Relaxed structures: Pna21 MgGeN2(010) on Pca21 Bi2MoO6(100)

3 cells of MgGeN2(010) on 1 of Bi2MoO6(100), with [100] along [001]; the film is strained by +4.5% and −0.3% in the plane and −1.1% along its normal. The learned potential PET-MAD placed the film on the substrate, for up to three pairs of terminations. DFT then relaxed up to 6 Å on each side of the interface, with the rest of the substrate held and the rest of the film rigid, and the same atoms of each slab alone.

The interface (Bi28Ge36Mg36Mo14N72O84), relaxed in r2SCAN+rVV10:
270
Lattice="5.4732 0 0 0 16.1837 0 0 0 51.2" pbc="T T F"
O 1.388 3.936 6.591
O 3.586 8.004 6.673
O 0.902 16.088 6.704
O 0.733 13.334 7.008
O 3.848 11.896 7.054
O 3.807 5.182 7.286
Bi 5.079 6.893 7.5
Bi 2.241 14.816 7.571
Mo 2.512 4.048 7.871
Mo 5.298 12.094 7.958
O 0.443 10.417 8.134
Bi 0.128 1.257 8.162
O 2.944 2.339 8.208
Bi 2.868 9.384 8.166
O 1.526 4.748 9.191
O 1.915 12.646 9.209
O 4.346 7.994 9.252
O 1.549 16.076 9.273
O 4.31 16.15 9.328
O 1.623 8.059 9.372
O 4.697 12.695 9.534
O 4.221 4.329 9.749
O 0.606 2.365 10.25
O 3.387 10.49 10.245
Bi 2.805 1.182 10.59
Bi 0.122 9.237 10.629
Mo 2.813 12.214 10.659
Mo 0.114 4.093 10.787
Bi 2.712 6.739 10.829
Bi 5.445 14.879 10.858
O 0.562 5.871 11.204
O 3.238 13.934 11.201
O 1.498 11.825 11.776
O 2.051 3.772 11.865
O 1.563 0.031 12.028
O 4.346 8.113 12.031
O 1.613 8.12 12.139
O 4.282 0.02 12.15
O 4.769 3.781 12.338
O 4.203 11.854 12.435
O 0.512 13.889 13.096
O 3.339 5.826 13.166
Mo 2.839 4.055 13.421
Bi 0.076 6.828 13.373
Bi 2.755 14.916 13.355
Mo 0.102 12.129 13.516
Bi 0.018 1.268 13.582
Bi 2.813 9.356 13.563
O 3.249 2.294 13.84
O 0.602 10.358 13.771
O 1.467 4.33 14.501
O 2.032 12.403 14.598
O 4.35 8.064 14.797
O 1.545 16.163 14.786
O 1.613 8.064 14.876
O 4.282 16.163 14.888
O 4.769 12.403 15.076
O 4.203 4.33 15.172
O 0.512 2.294 15.834
O 3.339 10.358 15.903
Bi 2.755 1.268 16.092
Bi 0.076 9.356 16.11
Mo 2.839 12.129 16.158
Mo 0.102 4.055 16.253
Bi 2.813 6.828 16.301
Bi 0.018 14.916 16.319
O 0.602 5.826 16.508
O 3.249 13.889 16.577
O 1.467 11.854 17.238
O 2.032 3.781 17.335
O 1.545 0.02 17.523
O 4.35 8.12 17.535
O 4.282 0.02 17.625
O 1.613 8.12 17.613
O 4.769 3.781 17.813
O 4.203 11.854 17.91
O 3.339 5.826 18.64
O 0.512 13.889 18.571
Bi 0.076 6.828 18.848
Bi 2.755 14.916 18.829
Mo 2.839 4.055 18.895
Bi 2.813 9.356 19.038
Mo 0.102 12.129 18.99
Bi 0.018 1.268 19.056
O 0.602 10.358 19.245
O 3.249 2.294 19.314
O 1.467 4.33 19.976
O 2.032 12.403 20.072
O 4.354 8.136 20.223
O 1.55 0.028 20.288
O 4.326 0.027 20.326
O 4.212 4.339 20.545
O 1.692 8.127 20.459
O 4.793 12.384 20.54
O 0.529 2.414 21.526
O 3.237 14.204 21.464
Bi 2.744 1.199 21.637
Bi 5.452 9.47 21.562
Mo 2.902 12.404 21.645
Bi 5.463 14.841 21.644
Mo 0.049 4.188 21.723
O 3.422 10.578 21.743
O 0.56 5.975 21.761
Bi 2.769 6.797 21.761
O 1.969 4.203 22.895
O 4.344 8.123 22.906
O 1.739 12.46 22.951
O 4.36 16.049 22.993
O 4.518 12.873 23.111
O 4.556 4.18 23.203
O 1.582 16.127 23.198
O 1.868 7.747 23.593
O 0.175 10.54 23.854
Bi 3.198 9.366 24.336
Bi 3.006 14.814 24.329
Bi 0.024 1.171 24.466
O 3.255 2.332 24.55
Mo 2.67 4 24.517
Bi 0.122 6.622 24.454
Mo 5.276 12.086 24.62
O 0.827 3.849 25.05
O 3.322 5.621 25.09
O 0.301 13.891 25.206
O 3.635 11.777 25.254
O 3.913 0.084 25.526
O 5.066 8.54 25.461
N 0.898 0.535 26.427
N 0.623 11.346 26.395
Mg 2.768 1.372 26.512
N 0.73 6.111 26.623
Mg 2.651 6.758 26.647
N 2.407 8.878 26.67
Ge 0.623 9.501 26.656
Mg 2.457 12.198 26.714
Ge 0.765 14.904 26.696
N 2.565 3.55 26.813
Ge 0.874 4.31 26.824
N 2.457 14.22 26.843
Mg 5.436 1.348 28.15
N 5.297 3.506 28.089
N 5.219 14.314 28.115
N 5.191 8.996 28.186
Ge 3.402 9.511 28.215
Mg 5.287 12.174 28.192
Ge 3.464 14.925 28.222
Ge 3.55 4.133 28.262
Mg 5.351 6.88 28.279
N 3.471 0.629 28.369
N 3.467 6.019 28.395
N 3.358 11.383 28.36
N 2.693 8.705 29.734
N 2.777 3.321 29.75
N 2.748 14.112 29.766
Ge 2.703 1.42 29.856
Mg 0.838 4.073 29.877
Ge 2.667 6.812 29.877
Mg 0.789 9.537 29.886
Ge 2.657 12.23 29.875
Mg 0.809 14.884 29.857
N 0.912 0.863 29.976
N 0.895 6.23 29.995
N 0.873 11.663 29.969
N 3.634 0.86 31.388
N 3.627 6.261 31.387
N 3.624 11.64 31.376
Ge 5.406 1.426 31.493
Mg 3.547 4.099 31.503
Ge 5.406 6.82 31.493
Mg 3.547 9.494 31.503
Ge 5.406 12.215 31.493
Mg 3.547 14.889 31.503
N 0.013 3.315 31.608
N 0.013 8.709 31.608
N 0.013 14.104 31.608
N 0.674 0.624 33.007
N 0.674 6.018 33.007
N 0.674 11.413 33.007
Mg 2.6 1.409 33.121
Ge 0.731 4.128 33.125
Mg 2.6 6.803 33.121
Ge 0.731 9.522 33.125
Mg 2.6 12.198 33.121
Ge 0.731 14.917 33.125
N 2.508 3.567 33.245
N 2.508 8.961 33.245
N 2.508 14.356 33.245
N 5.244 3.567 34.636
N 5.244 8.961 34.636
N 5.244 14.356 34.636
Mg 5.336 1.408 34.759
Ge 3.468 4.129 34.756
Mg 5.336 6.803 34.759
Ge 3.468 9.523 34.756
Mg 5.336 12.197 34.759
Ge 3.468 14.918 34.756
N 3.411 0.624 34.872
N 3.411 6.019 34.872
N 3.411 11.413 34.872
N 2.75 3.316 36.273
N 2.75 8.71 36.273
N 2.75 14.105 36.273
Ge 2.669 1.426 36.387
Mg 0.811 4.1 36.377
Ge 2.669 6.82 36.387
Mg 0.811 9.495 36.377
Ge 2.669 12.215 36.387
Mg 0.811 14.889 36.377
N 0.885 0.86 36.498
N 0.885 6.254 36.498
N 0.885 11.649 36.498
N 3.622 0.859 37.902
N 3.622 6.254 37.902
N 3.622 11.648 37.902
Ge 5.406 1.426 38.015
Mg 3.547 4.099 38.025
Ge 5.406 6.82 38.015
Mg 3.547 9.494 38.025
Ge 5.406 12.215 38.015
Mg 3.547 14.889 38.025
N 0.013 3.315 38.13
N 0.013 8.709 38.13
N 0.013 14.104 38.13
N 0.674 0.624 39.529
N 0.674 6.018 39.529
N 0.674 11.413 39.529
Mg 2.6 1.409 39.643
Ge 0.731 4.128 39.647
Mg 2.6 6.803 39.643
Ge 0.731 9.522 39.647
Mg 2.6 12.198 39.643
Ge 0.731 14.917 39.647
N 2.508 3.567 39.767
N 2.508 8.961 39.767
N 2.508 14.356 39.767
Mg 5.325 1.407 41.245
N 5.249 3.567 41.16
Mg 5.325 6.801 41.245
N 5.249 8.961 41.16
Mg 5.325 12.196 41.245
N 5.249 14.356 41.16
Ge 3.467 4.135 41.273
Ge 3.467 9.529 41.273
Ge 3.467 14.924 41.273
N 3.389 0.632 41.39
N 3.389 6.027 41.39
N 3.389 11.421 41.39
N 2.736 3.329 42.799
N 2.736 8.724 42.799
N 2.736 14.118 42.799
Ge 2.658 1.443 42.918
Mg 0.822 4.13 42.94
Ge 2.658 6.837 42.918
Mg 0.822 9.524 42.94
Ge 2.658 12.232 42.918
Mg 0.822 14.919 42.94
N 0.893 0.847 43.04
N 0.893 6.242 43.04
N 0.893 11.636 43.04
Ge 5.235 1.673 44.235
Ge 5.235 7.068 44.235
Ge 5.235 12.462 44.235
N 3.643 0.826 44.367
N 3.643 6.221 44.367
N 3.643 11.616 44.367
Mg 3.657 4.192 44.475
Mg 3.657 9.587 44.475
Mg 3.657 14.981 44.475
N 5.458 3.347 44.627
N 5.458 8.742 44.627
N 5.458 14.136 44.627
